Relaxed point defects in SnO2 (P42/mnm)

Each is one defect in a periodic cell, named by the atoms that it adds and removes. Nearby atoms may have rearranged, and its site needn't be the most stable one. Unless it was free, the lattice is the bulk crystal's, which may come from another functional.

Co in place of one Sn atom (CoO48Sn23, charge +2, atomic moments summing to 2.7 μB), relaxed in r2SCAN:
72
Lattice="9.52 0 0 0 9.52 0 0 0 9.6024" pbc="T T T"
O 8.657 0.864 1.432
O 0.865 8.656 1.434
O 3.818 0.913 1.593
Sn 2.36 2.36 1.606
Sn 7.143 2.377 1.579
O 0.915 3.819 1.592
O 5.685 3.837 1.591
O 3.838 5.683 1.591
O 8.607 5.702 1.593
Sn 2.379 7.142 1.578
Sn 7.161 7.161 1.607
O 5.702 8.606 1.592
Sn 0 0.001 3.178
Sn 4.761 0 3.197
O 1.441 1.444 3.194
O 6.263 1.42 3.177
O 3.3 3.299 3.191
O 8.101 3.257 3.177
Sn 0.001 4.76 3.197
Sn 4.761 4.76 3.198
O 6.222 6.221 3.192
O 1.422 6.261 3.177
O 3.26 8.098 3.177
O 8.077 8.08 3.195
O 3.854 0.941 4.799
O 8.603 0.918 4.801
Sn 2.386 2.385 4.799
Sn 7.15 2.371 4.799
O 5.694 3.827 4.8
O 0.942 3.853 4.8
O 3.828 5.693 4.799
O 8.58 5.667 4.799
Sn 2.372 7.149 4.8
Sn 7.136 7.135 4.8
O 0.92 8.602 4.798
O 5.668 8.579 4.8
Sn 0.002 -0.001 6.421
Sn 4.761 0 6.402
O 1.445 1.44 6.405
O 6.262 1.422 6.422
O 3.3 3.299 6.408
O 8.099 3.259 6.422
Sn 0.001 4.761 6.402
Sn 4.76 4.761 6.402
O 6.222 6.221 6.408
O 1.421 6.262 6.422
O 3.259 8.1 6.422
O 8.081 8.076 6.405
O 3.819 0.914 8.007
Sn 2.361 2.359 7.993
Sn 7.143 2.378 8.021
O 0.915 3.817 8.007
O 5.684 3.837 8.009
O 3.837 5.683 8.009
O 8.607 5.701 8.007
Sn 2.378 7.142 8.02
Sn 7.162 7.16 7.993
O 5.704 8.607 8.007
O 8.656 0.864 8.165
O 0.865 8.656 8.167
Co 0.001 0 9.601
Sn 4.761 0 9.601
O 1.35 1.349 9.601
O 6.203 1.463 9.601
O 3.263 3.262 9.601
O 8.059 3.318 9.601
Sn 0.001 4.76 9.601
Sn 4.761 4.76 9.601
O 1.463 6.202 9.601
O 6.259 6.258 9.601
O 3.319 8.057 9.6
O 8.172 8.17 9.601

Co in place of one Sn atom (CoO96Sn47, charge +1, atomic moments summing to 1.9 μB), relaxed in r2SCAN:
144
Lattice="-9.52 -9.52 0 9.52 -9.52 0 0 -9.52 9.6024" pbc="T T T"
O -1.461 -15.72 0
Sn 0 -14.271 0
O -3.303 -12.823 0
O 1.458 -12.826 0
O -6.2 -10.981 0
O -1.455 -10.975 0
O 3.306 -10.978 0
Sn -4.752 -9.52 0
Sn 0 -9.52 0
Sn 4.751 -9.521 0
O -8.167 -8.166 0
O -3.306 -8.062 0
O 1.454 -8.065 0
O 6.199 -8.059 0
O -6.255 -6.254 0
O -1.458 -6.214 0
O 3.303 -6.218 0
Sn -4.76 -4.76 0
Sn -0.001 -4.769 0
Sn 4.76 -4.76 0
O -3.266 -3.266 0
O 1.461 -3.32 0
O -1.353 -1.354 0
Co 0 0 0
O -0.869 -18.174 1.436
O -8.649 -10.392 1.442
Sn -2.375 -16.665 1.577
Sn 2.355 -16.685 1.6
O -3.831 -15.208 1.601
O 0.918 -15.222 1.59
O -5.689 -13.351 1.6
O -0.921 -13.355 1.605
O 3.837 -13.357 1.592
Sn -7.145 -11.895 1.578
Sn -2.378 -11.898 1.602
Sn 2.376 -11.896 1.603
Sn 7.165 -11.875 1.6
O -3.835 -10.44 1.605
O 0.922 -10.442 1.61
O 5.702 -10.438 1.591
O -5.704 -8.603 1.59
O -0.923 -8.597 1.61
O 3.835 -8.6 1.605
Sn -2.377 -7.143 1.602
Sn 2.378 -7.142 1.602
O -3.838 -5.682 1.592
O 0.92 -5.685 1.605
O -0.918 -3.817 1.59
O -1.444 -20.483 3.191
Sn 0.002 -19.042 3.152
O -3.264 -17.617 3.175
O 1.443 -17.596 3.191
O -1.422 -15.777 3.175
O -6.215 -15.735 3.2
O 3.297 -15.742 3.191
Sn -4.76 -14.28 3.195
Sn 0.007 -14.283 3.199
Sn 4.759 -14.279 3.202
O -8.096 -12.785 3.177
O -3.305 -12.825 3.2
O 1.457 -12.825 3.206
O 6.222 -12.817 3.191
O -1.455 -10.975 3.209
O 3.305 -10.978 3.206
O -6.255 -10.944 3.177
Sn -4.764 -9.514 3.199
Sn 0 -9.52 3.221
Sn 4.763 -9.527 3.199
O -3.307 -8.061 3.205
O 1.455 -8.065 3.209
O -1.459 -6.214 3.205
Sn -0.007 -4.756 3.199
O 0.921 -19.962 4.767
O -5.678 -18.11 4.798
O -0.921 -18.12 4.766
O 3.841 -18.111 4.805
Sn -7.137 -16.657 4.801
Sn -2.374 -16.666 4.791
Sn 2.383 -16.657 4.801
O -8.591 -15.199 4.798
O -3.831 -15.209 4.795
O 0.93 -15.198 4.805
O 5.688 -15.208 4.806
O -5.688 -13.352 4.796
O -0.93 -13.362 4.798
O 3.831 -13.351 4.807
O 8.59 -13.361 4.805
Sn -7.145 -11.895 4.792
Sn -2.383 -11.903 4.801
Sn 2.373 -11.894 4.812
Sn 7.137 -11.903 4.801
O -3.841 -10.449 4.798
O 0.92 -10.44 4.837
O 5.678 -10.45 4.805
O -0.922 -8.598 4.836
Sn -2.375 -7.145 4.811
Sn 0.006 -23.803 6.404
O 1.458 -22.346 6.397
O -1.455 -20.495 6.394
O 3.306 -20.499 6.397
Sn -4.764 -19.033 6.404
Sn 0 -19.04 6.381
Sn 4.763 -19.046 6.404
O -3.305 -17.582 6.396
O 1.455 -17.585 6.394
O 6.255 -17.616 6.426
O 8.096 -15.775 6.426
O -6.223 -15.743 6.411
O -1.458 -15.735 6.396
O 3.305 -15.735 6.403
Sn -4.76 -14.281 6.4
Sn -0.007 -14.277 6.404
Sn 4.76 -14.28 6.407
O -3.298 -12.818 6.411
O 1.422 -12.783 6.428
O 6.215 -12.825 6.403
O -1.443 -10.964 6.411
O 3.263 -10.943 6.427
O 1.444 -8.077 6.411
Sn -0.002 -9.518 6.45
O 0.917 -24.743 8.012
O -0.92 -22.875 7.998
O 3.837 -22.878 8.01
Sn -2.378 -21.418 8.001
Sn 2.376 -21.417 8
O -3.835 -19.96 7.997
O 0.922 -19.962 7.993
O 5.703 -19.957 8.012
O -5.703 -18.122 8.012
O -0.923 -18.117 7.992
O 3.835 -18.12 7.998
Sn -7.165 -16.685 8.002
Sn -2.377 -16.663 7.999
Sn 2.378 -16.662 8.001
Sn 7.145 -16.665 8.024
O -3.838 -15.203 8.01
O 0.92 -15.205 7.997
O 5.689 -15.209 8.002
O 3.831 -13.352 8.002
O -0.918 -13.338 8.012
Sn -2.355 -11.875 8.003
Sn 2.375 -11.896 8.025
O 8.649 -18.167 8.16
O 0.869 -10.386 8.167

Mn in place of one Sn atom (MnO48Sn23, charge +3, atomic moments summing to 2 μB), loosely relaxed in r2SCAN:
72
Lattice="9.52 0 0 0 9.52 0 0 0 9.6024" pbc="T T T"
O 8.648 0.873 1.443
O 0.876 8.645 1.452
O 3.815 0.91 1.592
Sn 2.36 2.357 1.603
Sn 7.149 2.372 1.584
O 0.912 3.813 1.592
O 5.686 3.835 1.593
O 3.832 5.688 1.592
O 8.611 5.705 1.593
Sn 2.368 7.153 1.584
Sn 7.165 7.162 1.602
O 5.707 8.609 1.592
Sn 4.761 0 3.198
O 1.441 1.444 3.197
O 6.252 1.428 3.182
O 3.3 3.299 3.191
O 8.093 3.268 3.181
Sn 0.001 4.759 3.198
Sn 4.76 4.762 3.197
O 1.429 6.249 3.183
O 6.223 6.221 3.191
O 3.271 8.091 3.183
O 8.078 8.08 3.197
Sn 0.004 9.517 3.172
O 3.849 0.938 4.799
O 8.602 0.919 4.798
Sn 2.383 2.382 4.8
Sn 7.148 2.373 4.799
O 0.939 3.848 4.8
O 5.692 3.83 4.799
O 3.831 5.691 4.801
O 8.583 5.671 4.799
Sn 2.374 7.147 4.8
Sn 7.14 7.139 4.8
O 0.92 8.601 4.801
O 5.672 8.582 4.8
Sn 4.76 0 6.401
Sn 9.518 0.004 6.427
O 1.445 1.441 6.403
O 6.25 1.429 6.416
O 3.3 3.3 6.409
O 8.092 3.27 6.416
Sn 0.001 4.76 6.401
Sn 4.763 4.759 6.403
O 6.222 6.222 6.41
O 1.429 6.251 6.418
O 3.269 8.092 6.418
O 8.081 8.077 6.403
O 3.814 0.911 8.007
Sn 2.358 2.359 7.996
Sn 7.154 2.367 8.015
O 0.911 3.814 8.007
O 5.689 3.831 8.008
O 3.835 5.685 8.007
O 8.609 5.706 8.007
Sn 2.373 7.148 8.016
Sn 7.163 7.164 7.997
O 5.706 8.61 8.007
O 8.646 0.875 8.147
O 0.874 8.646 8.156
Mn 0.003 0.001 9.601
Sn 4.761 0 9.601
O 1.353 1.352 9.601
O 6.201 1.464 9.601
O 3.269 3.268 9.601
O 8.057 3.319 9.601
Sn 0.001 4.76 9.601
Sn 4.761 4.76 9.601
O 1.464 6.2 9.6
O 6.253 6.252 9.601
O 3.32 8.056 9.6
O 8.167 8.166 9.601

Mn in place of one Sn atom (MnO48Sn23, charge +1, atomic moments summing to 2.1 μB), loosely relaxed in r2SCAN:
72
Lattice="9.52 0 0 0 9.52 0 0 0 9.6024" pbc="T T T"
O 8.639 0.882 1.483
O 0.885 8.637 1.485
O 3.825 0.916 1.596
Sn 2.35 2.35 1.587
Sn 7.161 2.359 1.583
O 0.917 3.825 1.596
O 5.691 3.83 1.593
O 3.831 5.69 1.593
O 8.605 5.696 1.597
Sn 2.361 7.16 1.585
Sn 7.171 7.171 1.586
O 5.696 8.604 1.597
Sn 4.761 0 3.197
O 1.448 1.449 3.202
O 6.244 1.435 3.187
O 3.298 3.297 3.184
O 8.087 3.276 3.187
Sn 0.001 4.76 3.197
Sn 4.76 4.76 3.191
O 1.434 6.244 3.187
O 6.223 6.223 3.184
O 3.278 8.087 3.187
O 8.072 8.072 3.201
Sn 0.002 9.519 3.169
O 3.85 0.937 4.799
O 8.601 0.92 4.799
Sn 2.387 2.386 4.8
Sn 7.148 2.372 4.801
O 0.938 3.849 4.8
O 5.689 3.833 4.8
O 3.833 5.688 4.8
O 8.584 5.67 4.8
Sn 2.374 7.147 4.799
Sn 7.135 7.134 4.8
O 0.921 8.6 4.799
O 5.672 8.583 4.8
Sn 0 0.001 6.43
Sn 4.761 0 6.402
O 1.45 1.447 6.397
O 6.244 1.434 6.412
O 3.299 3.297 6.415
O 8.088 3.277 6.412
Sn 0.001 4.76 6.403
Sn 4.761 4.76 6.409
O 1.434 6.243 6.412
O 6.224 6.222 6.416
O 3.278 8.086 6.412
O 8.073 8.071 6.398
O 3.826 0.915 8.003
Sn 2.351 2.349 8.011
Sn 7.161 2.359 8.016
O 0.917 3.824 8.004
O 5.691 3.829 8.006
O 3.83 5.69 8.006
O 8.605 5.695 8.003
Sn 2.36 7.161 8.015
Sn 7.172 7.171 8.013
O 5.697 8.604 8.003
O 8.638 0.883 8.114
O 0.883 8.639 8.116
Mn 0.002 0.001 9.601
Sn 4.761 0 9.601
O 1.379 1.378 9.6
O 6.195 1.469 9.601
O 3.279 3.277 9.6
O 8.052 3.326 9.601
Sn 0.001 4.76 9.601
Sn 4.761 4.76 9.6
O 1.47 6.195 9.601
O 6.242 6.242 9.601
O 3.327 8.051 9.601
O 8.144 8.143 9.601

Mn in place of one Sn atom (MnO48Sn23, charge -1, atomic moments summing to 3.9 μB), loosely relaxed in r2SCAN:
72
Lattice="9.52 0 0 0 9.52 0 0 0 9.6024" pbc="T T T"
O 6.197 1.468 0.007
O 8.053 3.324 0.007
O 0.882 8.638 1.511
O 3.84 0.926 1.6
O 8.584 0.937 1.607
Sn 2.362 2.366 1.584
Sn 7.156 2.365 1.611
O 0.922 3.841 1.605
O 5.691 3.83 1.606
O 3.824 5.696 1.601
O 8.595 5.681 1.6
Sn 2.35 7.172 1.575
Sn 7.155 7.159 1.584
O 5.68 8.599 1.605
Sn 4.757 0.005 3.199
Sn 9.505 0.016 3.169
O 1.464 1.453 3.206
O 6.207 1.46 3.221
O 3.303 3.302 3.191
O 8.061 3.314 3.22
Sn 4.759 4.762 3.194
Sn 9.516 4.764 3.199
O 1.436 6.238 3.181
O 6.219 6.218 3.192
O 3.283 8.085 3.181
O 8.068 8.057 3.206
O 3.845 0.932 4.805
O 8.6 0.921 4.818
Sn 2.387 2.386 4.8
Sn 7.148 2.374 4.816
O 0.933 3.844 4.794
O 5.688 3.833 4.805
O 3.834 5.687 4.794
O 8.589 5.676 4.805
Sn 2.374 7.147 4.784
Sn 7.135 7.134 4.8
O 0.922 8.599 4.782
O 5.677 8.588 4.794
O 6.239 1.435 6.418
O 1.454 1.463 6.394
O 3.303 3.302 6.408
O 8.087 3.283 6.418
Sn 0.006 4.756 6.4
Sn 4.763 4.758 6.406
O 1.461 6.206 6.379
O 6.219 6.218 6.408
O 3.315 8.06 6.379
O 8.058 8.067 6.393
Sn 0.017 9.504 6.431
Sn 4.765 9.515 6.401
O 3.842 0.921 7.994
Sn 7.172 2.349 8.024
Sn 2.367 2.361 8.016
O 0.927 3.839 7.999
O 5.698 3.823 7.998
O 3.831 5.69 7.993
O 8.6 5.679 7.994
Sn 2.366 7.155 7.988
Sn 7.159 7.154 8.015
O 0.938 8.583 7.993
O 5.682 8.594 7.999
O 8.639 0.881 8.089
Mn 0.001 0 9.601
Sn 4.761 0 9.601
O 1.462 1.462 9.601
O 3.314 3.313 9.601
Sn 0.001 4.76 9.6
Sn 4.761 4.76 9.601
O 1.469 6.196 9.592
O 6.208 6.207 9.601
O 3.326 8.052 9.592
O 8.059 8.058 9.601

Mn in place of one Sn atom (MnO48Sn23, charge +2, atomic moments summing to 2.9 μB), loosely relaxed in r2SCAN:
72
Lattice="9.52 0 0 0 9.52 0 0 0 9.6024" pbc="T T T"
O 8.644 0.877 1.458
O 0.88 8.641 1.461
O 3.819 0.914 1.594
Sn 2.356 2.357 1.595
Sn 7.156 2.365 1.582
O 0.915 3.821 1.594
O 5.689 3.832 1.594
O 3.833 5.688 1.594
O 8.606 5.7 1.594
Sn 2.367 7.154 1.581
Sn 7.165 7.165 1.596
O 5.7 8.605 1.594
Sn 0.001 0.001 3.166
Sn 4.761 0 3.195
O 1.445 1.447 3.198
O 6.251 1.429 3.184
O 3.299 3.299 3.188
O 8.092 3.27 3.184
Sn 0.001 4.76 3.195
Sn 4.761 4.76 3.196
O 1.43 6.25 3.184
O 6.223 6.222 3.189
O 3.271 8.091 3.184
O 8.075 8.076 3.199
O 3.851 0.938 4.799
O 8.604 0.917 4.801
Sn 2.385 2.384 4.8
Sn 7.15 2.371 4.8
O 5.692 3.83 4.8
O 0.939 3.851 4.8
O 3.83 5.691 4.799
O 8.583 5.669 4.799
Sn 2.371 7.149 4.8
Sn 7.137 7.136 4.8
O 0.918 8.604 4.798
O 5.67 8.582 4.8
Sn 0.001 0 6.434
Sn 4.761 0 6.404
O 1.447 1.444 6.401
O 6.251 1.429 6.416
O 3.3 3.298 6.411
O 8.092 3.27 6.415
Sn 0.001 4.76 6.404
Sn 4.761 4.761 6.404
O 1.43 6.25 6.415
O 6.223 6.222 6.411
O 3.271 8.091 6.415
O 8.077 8.074 6.401
O 3.822 0.914 8.005
Sn 2.358 2.356 8.004
Sn 7.156 2.365 8.018
O 0.915 3.819 8.005
O 5.689 3.832 8.005
O 3.833 5.688 8.006
O 8.606 5.699 8.005
Sn 2.366 7.155 8.017
Sn 7.166 7.164 8.004
O 5.701 8.606 8.005
O 8.642 0.879 8.138
O 0.878 8.642 8.141
Mn 0.001 0 9.601
Sn 4.761 0 9.601
O 1.364 1.363 9.601
O 6.195 1.468 9.601
O 3.274 3.273 9.601
O 8.053 3.326 9.601
Sn 0.001 4.76 9.601
Sn 4.761 4.76 9.601
O 1.469 6.194 9.601
O 6.247 6.246 9.601
O 3.327 8.052 9.601
O 8.155 8.154 9.601

Mn in place of one Sn atom (MnO96Sn47, atomic moments summing to 2.9 μB), relaxed in r2SCAN:
144
Lattice="-9.52 -9.52 0 9.52 -9.52 0 0 -9.52 9.6024" pbc="T T T"
O -1.47 -15.711 0
Sn -0.002 -14.275 0
O -3.302 -12.821 0
O 1.454 -12.822 0
O -6.191 -10.99 0
O -1.454 -10.974 0
O 3.302 -10.974 0
Sn -4.755 -9.522 0
Sn 0 -9.52 0
Sn 4.755 -9.518 0
O -8.138 -8.138 0
O -3.302 -8.066 0
O 1.453 -8.066 0
O 6.191 -8.05 0
O -6.238 -6.238 0
O -1.454 -6.218 0
O 3.302 -6.219 0
Sn -4.76 -4.76 0
Sn 0.002 -4.765 0
Sn 4.76 -4.76 0
O -3.282 -3.282 0
O 1.47 -3.329 0
O -1.382 -1.383 0
Mn 0 0 0.001
O -0.887 -18.154 1.477
O -8.634 -10.406 1.477
Sn -2.362 -16.678 1.583
Sn 2.349 -16.691 1.586
O -3.829 -15.211 1.602
O 0.919 -15.21 1.595
O 3.835 -13.355 1.596
O -5.691 -13.349 1.602
O -0.92 -13.349 1.605
Sn -7.158 -11.882 1.583
Sn -2.377 -11.897 1.604
Sn 2.376 -11.896 1.603
Sn 7.171 -11.869 1.586
O -3.829 -10.44 1.604
O 0.922 -10.442 1.61
O 5.69 -10.439 1.595
O -5.691 -8.601 1.595
O -0.922 -8.598 1.611
O 3.829 -8.6 1.604
Sn -2.377 -7.144 1.603
Sn 2.377 -7.143 1.604
O -3.835 -5.685 1.595
O 0.92 -5.69 1.604
O -0.92 -3.83 1.595
Sn 0 -19.04 3.141
O -1.448 -20.488 3.195
O -3.281 -17.605 3.185
O 1.448 -17.592 3.195
O -1.435 -15.759 3.185
O -6.216 -15.736 3.202
O 3.298 -15.742 3.185
Sn -4.76 -14.28 3.194
Sn 0.003 -14.282 3.2
Sn 4.76 -14.28 3.201
O -8.085 -12.801 3.185
O -3.304 -12.824 3.202
O 1.455 -12.823 3.206
O 6.222 -12.818 3.185
O -6.239 -10.955 3.185
O -1.455 -10.975 3.211
O 3.303 -10.976 3.206
Sn -4.762 -9.517 3.2
Sn 0 -9.52 3.225
Sn 4.761 -9.523 3.199
O -3.303 -8.064 3.206
O 1.455 -8.065 3.211
O -1.456 -6.217 3.206
Sn -0.004 -4.758 3.199
O 0.922 -19.962 4.768
O -5.679 -18.111 4.8
O -0.922 -18.118 4.768
O 3.841 -18.111 4.803
Sn -7.137 -16.657 4.808
Sn -2.375 -16.665 4.792
Sn 2.383 -16.657 4.795
O -8.591 -15.199 4.8
O -3.833 -15.207 4.798
O 0.929 -15.199 4.803
O 5.687 -15.207 4.805
O -5.687 -13.353 4.798
O -0.929 -13.361 4.8
O 3.832 -13.352 4.805
O 8.591 -13.361 4.803
Sn -7.145 -11.895 4.792
Sn -2.383 -11.903 4.808
Sn 2.375 -11.895 4.811
Sn 7.137 -11.903 4.795
O -3.841 -10.449 4.8
O 0.922 -10.441 4.835
O 5.679 -10.449 4.802
O -0.921 -8.598 4.835
Sn -2.375 -7.145 4.811
Sn 0.003 -23.802 6.403
O 1.455 -22.343 6.397
O -1.455 -20.495 6.392
O 3.303 -20.496 6.397
Sn -4.762 -19.037 6.403
Sn 0 -19.04 6.377
Sn 4.761 -19.043 6.403
O -3.303 -17.584 6.397
O 1.455 -17.585 6.392
O 6.239 -17.605 6.418
O 8.085 -15.759 6.417
O -6.222 -15.742 6.417
O -1.456 -15.736 6.397
O 3.304 -15.736 6.4
Sn -4.76 -14.28 6.401
Sn -0.004 -14.278 6.403
Sn 4.76 -14.28 6.409
O -3.298 -12.818 6.418
O 1.435 -12.801 6.418
O 6.215 -12.824 6.401
O -1.448 -10.968 6.407
O 3.281 -10.955 6.418
O 1.448 -8.072 6.407
Sn 0 -9.52 6.462
O 0.919 -24.73 8.008
O -0.92 -22.869 7.998
O 3.835 -22.875 8.007
Sn -2.377 -21.417 7.999
Sn 2.376 -21.416 8
O -3.83 -19.96 7.998
O 0.922 -19.962 7.992
O 5.69 -19.959 8.008
O -5.69 -18.12 8.008
O -0.922 -18.118 7.992
O 3.829 -18.12 7.998
Sn -7.171 -16.691 8.017
Sn -2.376 -16.664 8
Sn 2.377 -16.663 7.999
Sn 7.158 -16.678 8.019
O -3.836 -15.205 8.007
O 0.92 -15.21 7.998
O 5.691 -15.211 8.001
O -0.92 -13.35 8.008
O 3.829 -13.349 8.001
Sn -2.349 -11.869 8.017
Sn 2.362 -11.882 8.02
O 8.634 -18.153 8.126
O 0.887 -10.405 8.125
